Relaxed structures from a DFT study of the aqueous cleavage of the Si-H bond of SiH(SiH3)2-H (a cluster model of silicon) by NH2O⁻; 3 further explicit waters

They can include metastable forms and fragments. Learned potentials proposed many of the starting structures.

The reactants' complex (16 H, 1 N, 4 O and 3 Si atoms, charge -1, singlet), relaxed in B3LYP-D4 in a continuum of water:
24
pbc="F F F"
Si 2.262 -1.317 1.012
Si 1.011 0.309 2.135
Si 0.977 2.355 1.019
H -0.327 -0.152 2.595
O -0.285 -0.028 -0.03
N -1.678 0.158 0.194
O -0.47 -2.356 -1.305
O -3.012 -0.983 -1.883
O 0.155 0.939 -2.415
H 3.607 -1.507 1.629
H 2.488 -0.951 -0.411
H 1.587 -2.643 1.042
H 1.736 0.528 3.443
H 1.795 2.292 -0.221
H 1.55 3.471 1.834
H -0.403 2.781 0.66
H -1.901 -0.278 1.097
H -1.834 1.162 0.347
H -0.31 -1.508 -0.788
H -1.338 -2.179 -1.713
H -2.905 -0.388 -2.64
H -2.562 -0.504 -1.108
H -0.005 0.567 -1.484
H -0.136 0.233 -3.009

The products' complex (16 H, 1 N, 4 O and 3 Si atoms, charge -1, singlet), relaxed in B3LYP-D4 in a continuum of water:
24
pbc="F F F"
Si 1.827 0.953 1.34
Si 1.057 0.699 -0.887
Si -0.693 2.147 -1.546
H -2.031 0.396 1.57
O -0.135 -0.601 -0.205
N -0.891 -1.317 -1.173
O -1.825 -3.483 0.289
O 0.377 -2.35 1.765
O 2.35 1.782 -1.53
H 0.844 0.666 2.423
H 3.016 0.091 1.616
H 2.291 2.357 1.558
H 1.505 -0.339 -1.871
H -0.581 3.433 -0.792
H -2.082 1.65 -1.308
H -0.626 2.529 -2.99
H -1.574 -0.665 -1.576
H -2.59 0.633 2.029
H -1.172 -3.359 1.005
H -1.579 -2.735 -0.326
H -0.25 -1.56 -1.942
H 0.21 -1.666 1.057
H 2.407 2.649 -1.102
H 0.146 -1.909 2.595

An intermediate (16 H, 1 N, 4 O and 3 Si atoms, charge -1, singlet), relaxed in B3LYP-D4 in a continuum of water:
24
pbc="F F F"
Si 1.929 -1.695 -0.58
Si 0.295 -1.285 1.063
Si -1.875 -2.059 0.606
H 0.531 -0.562 2.357
O -0.021 0.471 0.275
N -0.895 1.332 1
O -0.924 0.411 -2.269
O -0.276 3.776 -0.164
O 2.058 2.061 -0.415
H 2.051 -0.755 -1.731
H 3.284 -1.77 0.045
H 1.669 -3.047 -1.158
H 0.645 -2.687 1.688
H -2.541 -2.611 1.824
H -2.83 -1.07 0.02
H -1.791 -3.19 -0.365
H -1.84 0.932 0.942
H -0.626 1.267 1.99
H -1.887 0.36 -2.183
H -0.593 0.432 -1.332
H -0.623 2.958 0.291
H 0.621 3.487 -0.416
H 1.325 1.43 -0.177
H 2.314 1.814 -1.315

A reactant or product on its own (9 H, 1 N, 1 O and 3 Si atoms, singlet), relaxed in B3LYP-D4 in a continuum of water:
14
pbc="F F F"
N 0.44 -0.212 -2.094
O 1.433 -0.421 -1.06
Si 0.731 -0.162 0.455
Si -0.988 -1.715 0.871
Si -0.043 2.05 0.669
H 0.854 0.496 -2.709
H 0.442 -1.084 -2.633
H 1.868 -0.399 1.384
H -0.542 -3.097 0.549
H -1.356 -1.657 2.312
H -2.199 -1.409 0.068
H -0.332 2.326 2.102
H -1.291 2.264 -0.108
H 0.983 3.019 0.195
